Relaxed structures: P21/m Ta2Se3(10-1) on P-6m2 MoP(10-10)

3 cells of Ta2Se3(10-1) on 10 of MoP(10-10), with [101] along [1-21-9]; the film is strained by +1.7% and −0.6% in the plane and −0.3% along its normal. The learned potential PET-MAD placed the film on the substrate, for up to three pairs of terminations. DFT then relaxed up to 6 Å on each side of the interface, with the rest of the substrate held and the rest of the film rigid, and the same atoms of each slab alone.

The interface (50 Mo, 50 P, 36 Se and 24 Ta atoms), relaxed in r2SCAN+rVV10:
160
Lattice="-9.5399 3.2292 0 -3.18 -9.6876 0 0 0 38.4" pbc="T T F"
Mo -9.541 -6.46 7.345
Mo -6.361 -6.46 7.345
Mo -3.181 -6.46 7.345
Mo -9.541 -3.231 7.345
Mo -6.361 -3.231 7.345
Mo -3.181 -3.231 7.345
Mo -9.541 -0.002 7.345
Mo -6.361 -0.002 7.345
Mo -3.181 -0.002 7.345
Mo -0.001 -0.002 7.345
P -4.771 -8.077 8.048
P -11.131 -4.847 8.048
P -7.951 -4.847 8.048
P -4.771 -4.847 8.048
P -1.591 -4.847 8.048
P -7.951 -1.618 8.048
P -4.771 -1.618 8.048
P -1.591 -1.618 8.048
P -7.951 1.611 8.048
P -4.771 1.611 8.048
Mo -6.361 -8.074 9.952
Mo -3.181 -8.074 9.952
Mo -9.541 -4.845 9.952
Mo -6.361 -4.845 9.952
Mo -3.181 -4.845 9.952
Mo -9.541 -1.616 9.952
Mo -6.361 -1.616 9.952
Mo -3.181 -1.616 9.952
Mo -9.541 1.614 9.952
Mo -6.361 1.614 9.952
P -11.133 -6.458 10.878
P -7.953 -6.458 10.878
P -4.773 -6.458 10.878
P -11.133 -3.229 10.878
P -7.953 -3.229 10.878
P -4.773 -3.229 10.878
P -1.593 -3.229 10.878
P -7.953 0 10.878
P -4.773 0.001 10.878
P -1.593 0.001 10.878
Mo -9.54 -6.458 12.744
Mo -6.36 -6.458 12.744
Mo -3.18 -6.458 12.744
Mo -9.54 -3.229 12.744
Mo -6.36 -3.229 12.744
Mo -3.18 -3.229 12.744
Mo -9.54 0 12.744
Mo -6.36 0 12.744
Mo -3.18 0 12.744
Mo 0 0 12.744
P -4.77 -8.073 13.676
P -11.13 -4.844 13.676
P -7.95 -4.844 13.676
P -4.77 -4.844 13.676
P -1.59 -4.844 13.676
P -7.95 -1.615 13.676
P -4.77 -1.615 13.676
P -1.59 -1.615 13.676
P -7.95 1.615 13.676
P -4.77 1.615 13.676
Mo -6.358 -8.057 15.535
Mo -3.19 -8.063 15.536
Mo -9.538 -4.82 15.533
Mo -6.353 -4.821 15.539
Mo -3.191 -4.83 15.539
Mo -9.541 -1.602 15.546
Mo -6.351 -1.597 15.546
Mo -3.186 -1.611 15.542
Mo -9.546 1.619 15.542
Mo -6.355 1.629 15.534
P -11.136 -6.44 16.431
P -7.935 -6.433 16.437
P -4.765 -6.436 16.478
P -11.161 -3.215 16.457
P -7.925 -3.211 16.452
P -4.77 -3.213 16.504
P -1.617 -3.221 16.459
P -7.927 0.015 16.463
P -4.764 0.015 16.486
P -1.609 0.007 16.454
Mo -9.541 -6.42 18.236
Mo -9.522 -3.192 18.23
Mo -9.553 0.003 18.237
Mo -3.183 -6.453 18.333
Mo -6.34 -6.419 18.312
Mo -6.357 -3.215 18.321
Mo -3.176 -3.202 18.329
Mo -6.369 0.007 18.326
Mo -3.192 0.033 18.329
Mo -0.026 -0.009 18.253
P -11.118 -4.822 19.247
P -7.959 -4.809 19.24
P -7.955 -1.568 19.233
P -7.95 1.667 19.219
P -7.873 -7.992 19.293
P -1.631 -4.835 19.263
P -1.59 -1.595 19.285
P -4.855 -8.059 19.383
P -4.677 -1.592 19.536
P -4.837 -4.824 19.567
Ta -6.444 -7.937 21.351
Se -11.409 -6.306 21.712
Se -7.806 -5.681 21.758
Se -6.767 -2.552 21.804
Se -9.228 0.219 21.793
Se -5.766 0.704 21.75
Se -10.338 -3.113 21.882
Se -4.096 -6.953 22.219
Se -2.991 -3.69 22.163
Se -2.07 -0.461 22.18
Ta -5.311 -4.721 22.409
Ta -4.404 -1.526 22.418
Ta -9.606 -6.922 23.367
Ta -8.442 -3.664 23.434
Ta -7.433 -0.556 23.404
Ta -11.488 -4.688 23.639
Ta -10.301 -1.21 23.576
Ta -9.3 2.091 23.637
Se -7.111 -7.751 24.341
Ta -4.875 -6.507 24.573
Ta -3.88 -3.45 24.595
Ta -2.892 -0.395 24.578
Se -6.235 -4.43 24.851
Se -5.216 -1.274 24.871
Se -9.541 -5.159 25.202
Se -8.537 -1.903 25.239
Se -7.427 1.3 25.178
Se -3.706 -8.899 25.361
Se -2.527 -5.687 25.355
Se -1.471 -2.468 25.364
Se -5.097 -6.626 27.649
Se -4.037 -3.397 27.649
Se -2.977 -0.168 27.649
Se -8.609 -7.208 27.736
Se -7.549 -3.979 27.736
Se -6.489 -0.749 27.736
Se -10.881 -4.647 27.955
Se -9.821 -1.417 27.955
Se -8.761 1.812 27.955
Ta -3.707 -8.885 28.265
Ta -2.647 -5.656 28.265
Ta -1.587 -2.427 28.265
Ta -6.808 -7.837 29.4
Ta -5.748 -4.607 29.4
Ta -4.688 -1.378 29.4
Ta -8.653 -5.403 29.523
Ta -7.593 -2.174 29.523
Ta -6.533 1.055 29.523
Ta -11.756 -4.358 30.285
Ta -10.696 -1.129 30.285
Ta -9.636 2.1 30.285
Se -4.506 -8.622 30.789
Se -3.446 -5.393 30.789
Se -2.386 -2.164 30.789
Se -10.495 -6.574 31.081
Se -9.435 -3.345 31.081
Se -8.375 -0.115 31.081
Se -6.858 -6.029 31.224
Se -5.798 -2.8 31.224
Se -4.738 0.429 31.224

The strained slab of P21/m Ta2Se3(10-1) alone (36 Se and 24 Ta atoms), relaxed in r2SCAN+rVV10:
60
Lattice="-9.5399 3.2292 0 -3.18 -9.6876 0 0 0 23.04" pbc="T T F"
Se -11.279 -6.132 6.68
Se -10.289 -3.008 6.661
Se -7.721 -5.594 6.788
Se -6.654 -2.389 6.791
Se -9.262 0.349 6.927
Se -5.621 0.841 6.88
Se -4.187 -6.795 7.21
Se -3.108 -3.58 7.214
Se -2.066 -0.287 7.212
Ta -6.509 -7.784 7.701
Ta -5.412 -4.599 7.7
Ta -4.35 -1.359 7.702
Ta -8.492 -3.531 8.398
Ta -7.447 -0.528 8.434
Ta -9.53 -6.642 8.46
Ta -10.403 -1.319 8.519
Ta -11.461 -4.388 8.603
Ta -9.3 2.416 8.594
Ta -5.011 -6.498 9.707
Ta -3.928 -3.304 9.716
Ta -2.887 -0.052 9.717
Se -7.348 -7.518 10.068
Se -6.275 -4.293 10.062
Se -5.215 -1.097 10.06
Se -7.512 1.472 10.105
Se -9.597 -4.922 10.273
Se -1.509 -2.286 10.348
Se -8.6 -1.783 10.258
Se -3.627 -8.737 10.406
Se -2.546 -5.542 10.371
Se -5.112 -6.458 12.726
Se -4.052 -3.229 12.726
Se -2.992 0 12.726
Se -8.624 -7.039 12.813
Se -7.564 -3.81 12.813
Se -6.504 -0.581 12.813
Se -10.896 -4.478 13.032
Se -9.835 -1.249 13.032
Se -8.775 1.98 13.032
Ta -3.722 -8.717 13.342
Ta -2.662 -5.487 13.342
Ta -1.602 -2.258 13.342
Ta -6.823 -7.668 14.477
Ta -5.763 -4.439 14.477
Ta -4.703 -1.21 14.477
Ta -8.668 -5.235 14.6
Ta -7.607 -2.006 14.6
Ta -6.548 1.224 14.6
Ta -11.771 -4.19 15.362
Ta -10.711 -0.96 15.362
Ta -9.651 2.269 15.362
Se -4.521 -8.454 15.866
Se -3.461 -5.224 15.866
Se -2.401 -1.995 15.866
Se -10.51 -6.405 16.159
Se -9.45 -3.176 16.159
Se -8.39 0.053 16.159
Se -6.873 -5.861 16.302
Se -5.813 -2.632 16.302
Se -4.753 0.598 16.302
